Relaxed structures from a DFT study of interstitial C at the Σ5 (310)[001] symmetric tilt grain boundary in fluorite CoSi2

They can include metastable forms and reference structures, such as a clean host or a free molecule. Learned potentials proposed many of the starting structures, and made any amorphous part.

A slab (1 C, 58 Co and 116 Si atoms, net moment 0.2 μB), relaxed in r2SCAN with the first 30 atoms held:
175
Lattice="10.6311 0 0 0 8.4046 0 0 0 37.41" pbc="T T F"
Co 8.067 4.074 16.045
Si 1.344 8.139 16.164
Si 9.346 8.125 16.172
Si 1.404 2.187 16.713
Si 9.239 2.201 16.705
Co 5.44 6.574 16.734
Si 6.723 2.365 16.77
Si 3.931 2.54 16.78
Co 0.066 6.302 16.896
Co 10.599 3.744 17.556
Si 6.369 4.648 17.812
Co 4.032 4.795 17.834
Si 8.862 5.316 17.937
Co 2.718 0.79 18.036
Si 1.79 5.16 17.973
Si 3.649 7.077 18.015
Si 7.239 7.159 17.986
Co 8.003 0.861 18.071
Si 0.05 6.97 18.975
Si 9.291 2.719 19.149
Si 6.713 2.516 19.182
Si 1.285 2.681 19.154
Si 3.923 2.696 19.159
Co 5.461 6.512 19.225
Co 7.825 4.416 19.842
Si 6.624 0.042 19.986
Si 4.031 0.055 19.976
Si 9.226 0.244 19.969
Si 1.411 0.268 19.961
Co 2.617 4.339 19.97
Si 10.623 1.451 6.503
Co 5.287 1.533 6.809
Si 9.371 5.75 6.824
Si 1.227 5.724 6.863
Si 3.936 5.68 6.882
Co 2.614 4.083 7.545
Co 7.977 4.099 7.561
Si 1.393 8.197 7.587
Si 9.22 8.179 7.566
Si 3.965 8.306 7.597
Si 6.634 8.349 7.655
Co 5.323 6.604 8.299
Si 1.301 2.383 8.418
Si 3.968 2.435 8.4
Si 6.643 2.421 8.401
Si 9.284 2.429 8.398
Co 0 6.636 8.54
Si 3.979 4.898 9.248
Si 6.645 4.931 9.205
Si 9.268 4.924 9.246
Co 2.662 0.711 9.265
Co 7.988 0.727 9.275
Si 1.341 4.91 9.271
Co 5.308 3.253 10.104
Co 10.616 3.25 10.077
Si 4.024 7.426 10.056
Si 6.633 7.428 10.065
Si 1.349 7.459 10.143
Si 9.289 7.467 10.154
Si 1.318 1.561 10.93
Si 3.994 1.557 10.922
Si 6.642 1.575 10.928
Si 9.314 1.562 10.945
Co 2.695 5.77 10.935
Co 7.941 5.765 10.937
Si 1.345 4.071 11.759
Si 3.99 4.077 11.796
Si 6.628 4.087 11.775
Si 9.278 4.07 11.752
Co 0.016 8.284 11.82
Co 5.321 8.269 11.762
Co 2.665 2.381 12.606
Co 7.961 2.401 12.62
Si 1.354 6.593 12.634
Si 9.294 6.599 12.62
Si 3.992 6.599 12.668
Si 6.652 6.604 12.656
Si 9.287 0.722 13.433
Co 10.616 4.896 13.413
Si 1.37 0.692 13.461
Si 4.014 0.725 13.472
Si 6.625 0.729 13.463
Co 5.31 4.905 13.507
Si 1.278 3.175 14.248
Si 9.323 3.198 14.279
Si 3.928 3.255 14.292
Si 6.683 3.259 14.304
Co 8.012 7.484 14.347
Co 2.679 7.458 14.373
Si 6.72 5.722 15.085
Si 9.321 5.746 15.105
Si 1.323 5.762 15.054
Co 10.623 1.396 15.156
Co 5.31 1.634 15.223
Si 3.959 5.67 15.24
Si 6.65 8.329 15.945
Co 2.46 4.046 15.96
Si 4.025 8.332 15.983
Co 5.306 1.786 20.728
Co 10.594 1.863 20.809
Si 1.345 6.006 20.831
Si 9.25 6.014 20.793
Si 3.961 5.983 20.881
Si 6.671 6.02 21.012
Si 9.235 3.55 21.622
Si 1.312 3.536 21.657
Si 3.975 3.489 21.661
Si 6.603 3.501 21.655
Co 2.642 7.726 21.652
Co 7.994 7.737 21.681
Si 1.29 0.992 22.502
Si 3.984 0.993 22.487
Si 6.617 0.99 22.513
Si 9.288 1.024 22.513
Co 10.587 5.214 22.465
Co 5.291 5.166 22.566
Co 2.634 2.675 23.316
Co 7.944 2.696 23.32
Si 1.311 6.876 23.356
Si 3.956 6.87 23.361
Si 6.634 6.888 23.381
Si 9.279 6.883 23.377
Co 5.297 0.141 24.206
Co 10.586 0.156 24.193
Si 3.945 4.342 24.196
Si 1.306 4.377 24.169
Si 6.656 4.375 24.206
Si 9.287 4.376 24.183
Si 3.963 1.82 24.96
Si 1.272 1.855 24.97
Si 6.617 1.855 25.018
Si 9.256 1.853 25.032
Co 2.65 6.029 25.08
Co 7.955 6.068 25.069
Si 1.269 7.683 25.84
Co 10.628 3.544 25.869
Co 5.321 3.565 25.876
Si 3.982 7.709 25.909
Si 6.598 7.725 25.933
Si 9.256 7.776 25.925
Co 2.546 0.948 26.644
Si 6.676 5.223 26.742
Si 9.306 5.225 26.708
Si 3.995 5.252 26.748
Co 7.876 1.05 26.758
Si 1.364 5.169 26.797
Si 3.851 2.627 27.223
Si 1.269 2.656 27.54
Si 9.288 2.688 27.48
Co 0.022 6.913 27.569
Si 6.605 2.813 27.686
Co 5.317 6.92 27.777
Si 3.805 0.201 28.392
Si 1.19 0.28 28.422
Si 6.395 0.44 28.364
Co 2.847 4.172 28.439
Co 8.137 4.363 28.446
Si 9.176 0.197 28.487
Co 4.828 2.186 29.092
Si 9.256 6.213 29.133
Si 6.41 5.637 29.23
Co 10.445 1.951 29.265
Si 1.233 5.84 29.288
Si 3.753 6.115 29.263
Si 1.433 3.297 29.992
Co 7.44 7.595 29.978
Co 2.449 7.736 30.003
Co 6.56 3.546 30.138
Si 8.616 2.792 30.187
Co 10.189 4.463 30.304
C 3.186 2.889 30.443
Si 4.488 4.18 30.418
Si 6.276 1.299 30.68
Si 3.679 1.081 30.757
Si 8.029 5.179 30.948

A slab (58 Co and 116 Si atoms, net moment 2.3 μB), relaxed in r2SCAN with the first 30 atoms held:
174
Lattice="10.6311 0 0 0 8.4046 0 0 0 37.41" pbc="T T F"
Co 8.067 4.074 16.045
Si 1.344 8.139 16.164
Si 9.346 8.125 16.172
Si 1.404 2.187 16.713
Si 9.239 2.201 16.705
Co 5.44 6.574 16.734
Si 6.723 2.365 16.77
Si 3.931 2.54 16.78
Co 0.066 6.302 16.896
Co 10.599 3.744 17.556
Si 6.369 4.648 17.812
Co 4.032 4.795 17.834
Si 8.862 5.316 17.937
Co 2.718 0.79 18.036
Si 1.79 5.16 17.973
Si 3.649 7.077 18.015
Si 7.239 7.159 17.986
Co 8.003 0.861 18.071
Si 0.05 6.97 18.975
Si 9.291 2.719 19.149
Si 6.713 2.516 19.182
Si 1.285 2.681 19.154
Si 3.923 2.696 19.159
Co 5.461 6.512 19.225
Co 7.825 4.416 19.842
Si 6.624 0.042 19.986
Si 4.031 0.055 19.976
Si 9.226 0.244 19.969
Si 1.411 0.268 19.961
Co 2.617 4.339 19.97
Si 10.623 1.451 6.503
Co 5.287 1.533 6.808
Si 9.37 5.75 6.824
Si 1.227 5.724 6.862
Si 3.935 5.681 6.882
Co 2.613 4.083 7.546
Co 7.977 4.099 7.561
Si 1.393 8.197 7.587
Si 9.22 8.179 7.566
Si 3.965 8.306 7.597
Si 6.633 8.349 7.654
Co 5.323 6.604 8.299
Si 1.301 2.383 8.418
Si 3.968 2.435 8.399
Si 6.642 2.421 8.401
Si 9.284 2.43 8.397
Co -0.001 6.637 8.54
Si 3.979 4.898 9.248
Si 6.645 4.932 9.205
Si 9.268 4.924 9.246
Co 2.662 0.712 9.265
Co 7.988 0.727 9.275
Si 1.341 4.91 9.271
Co 5.308 3.253 10.104
Co 10.616 3.251 10.077
Si 4.024 7.426 10.056
Si 6.633 7.428 10.065
Si 1.349 7.46 10.143
Si 9.289 7.467 10.153
Si 1.318 1.562 10.93
Si 3.994 1.557 10.922
Si 6.642 1.575 10.928
Si 9.314 1.562 10.945
Co 2.695 5.77 10.935
Co 7.941 5.765 10.936
Si 1.345 4.071 11.759
Si 3.99 4.077 11.795
Si 6.628 4.087 11.775
Si 9.277 4.07 11.752
Co 0.015 8.284 11.82
Co 5.321 8.269 11.762
Co 2.665 2.381 12.606
Co 7.961 2.401 12.62
Si 1.354 6.593 12.634
Si 9.294 6.599 12.62
Si 3.992 6.599 12.668
Si 6.652 6.604 12.656
Si 9.287 0.722 13.433
Co 10.615 4.896 13.412
Si 1.37 0.692 13.461
Si 4.014 0.725 13.472
Si 6.625 0.729 13.463
Co 5.31 4.905 13.507
Si 1.278 3.176 14.248
Si 9.322 3.198 14.279
Si 3.928 3.255 14.292
Si 6.683 3.259 14.304
Co 8.012 7.484 14.347
Co 2.679 7.458 14.372
Si 6.72 5.722 15.085
Si 9.321 5.747 15.105
Si 1.323 5.762 15.054
Co 10.624 1.396 15.156
Co 5.31 1.634 15.222
Si 3.959 5.67 15.24
Si 6.65 8.329 15.946
Co 2.46 4.046 15.96
Si 4.025 8.332 15.982
Co 5.304 1.789 20.725
Co 10.596 1.864 20.808
Si 1.344 6.004 20.832
Si 9.249 6.012 20.794
Si 3.965 5.979 20.884
Si 6.67 6.016 21.016
Si 9.23 3.545 21.621
Co 2.644 7.73 21.641
Si 1.32 3.529 21.665
Si 3.976 3.487 21.67
Si 6.604 3.496 21.66
Co 7.992 7.737 21.68
Si 1.3 1.001 22.502
Si 3.981 1 22.499
Si 6.616 0.992 22.506
Si 9.293 1.021 22.511
Co 10.582 5.204 22.463
Co 5.296 5.158 22.575
Co 2.643 2.673 23.334
Co 7.944 2.686 23.32
Si 1.299 6.883 23.329
Si 3.965 6.876 23.338
Si 6.632 6.884 23.38
Si 9.28 6.88 23.373
Co 5.297 0.155 24.189
Co 10.597 0.162 24.178
Si 3.969 4.321 24.226
Si 6.634 4.34 24.242
Si 1.294 4.363 24.167
Si 9.279 4.361 24.181
Si 3.97 1.837 25.029
Si 6.632 1.833 25.027
Si 9.26 1.847 25.038
Si 1.288 1.851 24.998
Co 2.634 6.035 25.009
Co 7.95 6.04 25.056
Si 1.317 7.728 25.829
Co 5.331 3.494 25.943
Co 10.608 3.529 25.884
Si 3.955 7.723 25.855
Si 6.606 7.715 25.897
Si 9.243 7.768 25.865
Co 2.6 1.002 26.685
Si 1.295 5.236 26.706
Si 3.96 5.199 26.661
Si 9.29 5.219 26.715
Co 7.911 1.026 26.761
Si 6.673 5.176 26.753
Si 3.953 2.637 27.525
Si 9.303 2.673 27.55
Co 10.613 6.98 27.498
Si 1.294 2.678 27.56
Co 5.26 6.848 27.585
Si 6.588 2.703 27.737
Si 3.86 0.116 28.348
Co 2.675 4.382 28.33
Si 6.585 0.12 28.387
Si 1.243 0.237 28.419
Si 9.215 0.208 28.51
Co 8.087 4.37 28.466
Si 9.34 6.175 29.101
Si 6.431 5.842 29.235
Si 1.224 5.978 29.233
Si 3.828 6.119 29.201
Co 10.563 1.95 29.319
Co 5.099 1.681 29.369
Si 4.143 3.626 29.866
Si 1.599 3.343 30.033
Co 2.529 7.722 30.035
Co 6.47 3.524 30.149
Co 7.785 7.521 30.078
Si 8.673 2.876 30.175
Co 10.276 4.465 30.304
Si 6.91 1.161 30.631
Si 3.161 1.384 30.591
Si 8.024 5.211 30.914

A slab (1 C, 58 Co and 116 Si atoms, net moment 2.8 μB), relaxed in r2SCAN with the first 30 atoms held:
175
Lattice="10.6311 0 0 0 8.4046 0 0 0 37.41" pbc="T T F"
Co 8.067 4.074 16.045
Si 1.344 8.139 16.164
Si 9.346 8.125 16.172
Si 1.404 2.187 16.713
Si 9.239 2.201 16.705
Co 5.44 6.574 16.734
Si 6.723 2.365 16.77
Si 3.931 2.54 16.78
Co 0.066 6.302 16.896
Co 10.599 3.744 17.556
Si 6.369 4.648 17.812
Co 4.032 4.795 17.834
Si 8.862 5.316 17.937
Co 2.718 0.79 18.036
Si 1.79 5.16 17.973
Si 3.649 7.077 18.015
Si 7.239 7.159 17.986
Co 8.003 0.861 18.071
Si 0.05 6.97 18.975
Si 9.291 2.719 19.149
Si 6.713 2.516 19.182
Si 1.285 2.681 19.154
Si 3.923 2.696 19.159
Co 5.461 6.512 19.225
Co 7.825 4.416 19.842
Si 6.624 0.042 19.986
Si 4.031 0.055 19.976
Si 9.226 0.244 19.969
Si 1.411 0.268 19.961
Co 2.617 4.339 19.97
Si 10.623 1.451 6.503
Co 5.287 1.533 6.808
Si 9.371 5.75 6.824
Si 1.227 5.724 6.863
Si 3.936 5.68 6.882
Co 2.613 4.083 7.545
Co 7.977 4.1 7.561
Si 1.392 8.197 7.587
Si 9.22 8.179 7.566
Si 3.965 8.306 7.597
Si 6.634 8.349 7.654
Co 5.323 6.604 8.299
Si 1.301 2.383 8.418
Si 3.968 2.435 8.4
Si 6.642 2.421 8.401
Si 9.284 2.43 8.398
Co -0.001 6.636 8.54
Si 3.979 4.898 9.248
Si 6.645 4.931 9.205
Si 9.268 4.924 9.246
Co 2.662 0.712 9.265
Co 7.988 0.727 9.275
Si 1.341 4.91 9.271
Co 5.308 3.253 10.104
Co 10.616 3.25 10.077
Si 4.024 7.426 10.056
Si 6.633 7.428 10.064
Si 1.349 7.46 10.143
Si 9.289 7.467 10.154
Si 1.318 1.561 10.93
Si 3.994 1.557 10.922
Si 6.642 1.575 10.928
Si 9.314 1.562 10.945
Co 2.695 5.77 10.935
Co 7.941 5.765 10.936
Si 1.345 4.071 11.759
Si 3.99 4.077 11.795
Si 6.628 4.087 11.775
Si 9.278 4.07 11.752
Co 0.015 8.284 11.821
Co 5.321 8.269 11.762
Co 2.665 2.381 12.606
Co 7.961 2.401 12.62
Si 1.354 6.592 12.634
Si 9.294 6.599 12.62
Si 3.992 6.599 12.668
Si 6.652 6.604 12.656
Si 9.287 0.722 13.434
Co 10.615 4.896 13.412
Si 1.37 0.692 13.461
Si 4.014 0.725 13.472
Si 6.625 0.729 13.463
Co 5.31 4.905 13.507
Si 1.278 3.176 14.248
Si 9.322 3.198 14.279
Si 3.928 3.255 14.292
Si 6.683 3.259 14.304
Co 8.012 7.484 14.347
Co 2.679 7.458 14.373
Si 6.72 5.722 15.085
Si 9.321 5.746 15.105
Si 1.323 5.762 15.054
Co 10.624 1.396 15.156
Co 5.31 1.634 15.222
Si 3.96 5.67 15.24
Si 6.65 8.329 15.946
Co 2.46 4.046 15.96
Si 4.025 8.332 15.982
Co 5.304 1.787 20.726
Co 10.595 1.866 20.806
Si 1.342 6.003 20.832
Si 9.251 6.01 20.797
Si 3.961 5.982 20.88
Si 6.671 6.019 21.013
Si 9.227 3.546 21.624
Co 2.646 7.725 21.647
Si 1.32 3.53 21.66
Si 3.979 3.49 21.663
Si 6.601 3.498 21.66
Co 7.989 7.737 21.682
Si 1.306 1.001 22.489
Si 3.986 0.996 22.504
Si 6.614 0.992 22.512
Si 9.289 1.024 22.502
Co 10.585 5.201 22.468
Co 5.29 5.167 22.566
Co 2.646 2.677 23.324
Co 7.94 2.688 23.325
Si 1.317 6.867 23.341
Si 3.958 6.873 23.361
Si 6.625 6.887 23.383
Si 9.278 6.874 23.366
Co 5.296 0.156 24.204
Co 10.607 0.157 24.154
Si 3.95 4.34 24.205
Si 6.63 4.345 24.224
Si 1.3 4.365 24.171
Si 9.285 4.357 24.188
Si 1.291 1.847 24.968
Si 9.279 1.848 25.01
Si 3.977 1.855 25.02
Si 6.62 1.852 25.047
Co 2.641 6.019 25.068
Co 7.941 6.032 25.051
Si 1.329 7.743 25.808
Si 9.25 7.75 25.826
Co 0.002 3.514 25.888
Co 5.289 3.562 25.91
Si 3.966 7.723 25.888
Si 6.595 7.703 25.923
Co 2.597 1.026 26.661
Co 7.957 1.002 26.718
Si 9.289 5.197 26.696
Si 1.307 5.204 26.755
Si 3.901 5.18 26.778
Si 6.672 5.189 26.766
Co 10.614 6.954 27.427
Si 9.321 2.643 27.542
Si 3.918 2.691 27.497
Si 1.297 2.678 27.585
Si 6.652 2.719 27.589
Co 5.244 6.821 27.657
Si 1.242 0.21 28.343
Si 3.892 0.187 28.337
Si 6.657 0.104 28.383
Si 9.244 0.159 28.457
Co 8.106 4.343 28.455
Co 2.549 4.367 28.626
Co 5.262 1.756 29.056
Si 9.381 6.14 29.071
Si 1.226 6.168 29.216
Si 3.777 6.21 29.247
Co 10.59 1.848 29.312
Si 6.455 5.785 29.265
Si 4.298 3.642 29.88
Co 2.553 7.889 30.024
Si 8.716 2.846 30.123
Co 10.556 4.316 30.097
Co 7.849 7.478 30.101
Si 1.796 2.838 30.169
Co 6.5 3.596 30.228
Si 6.873 1.203 30.736
Si 3.654 1.302 30.879
Si 8.164 5.162 30.906
C 5.288 2.177 31.001
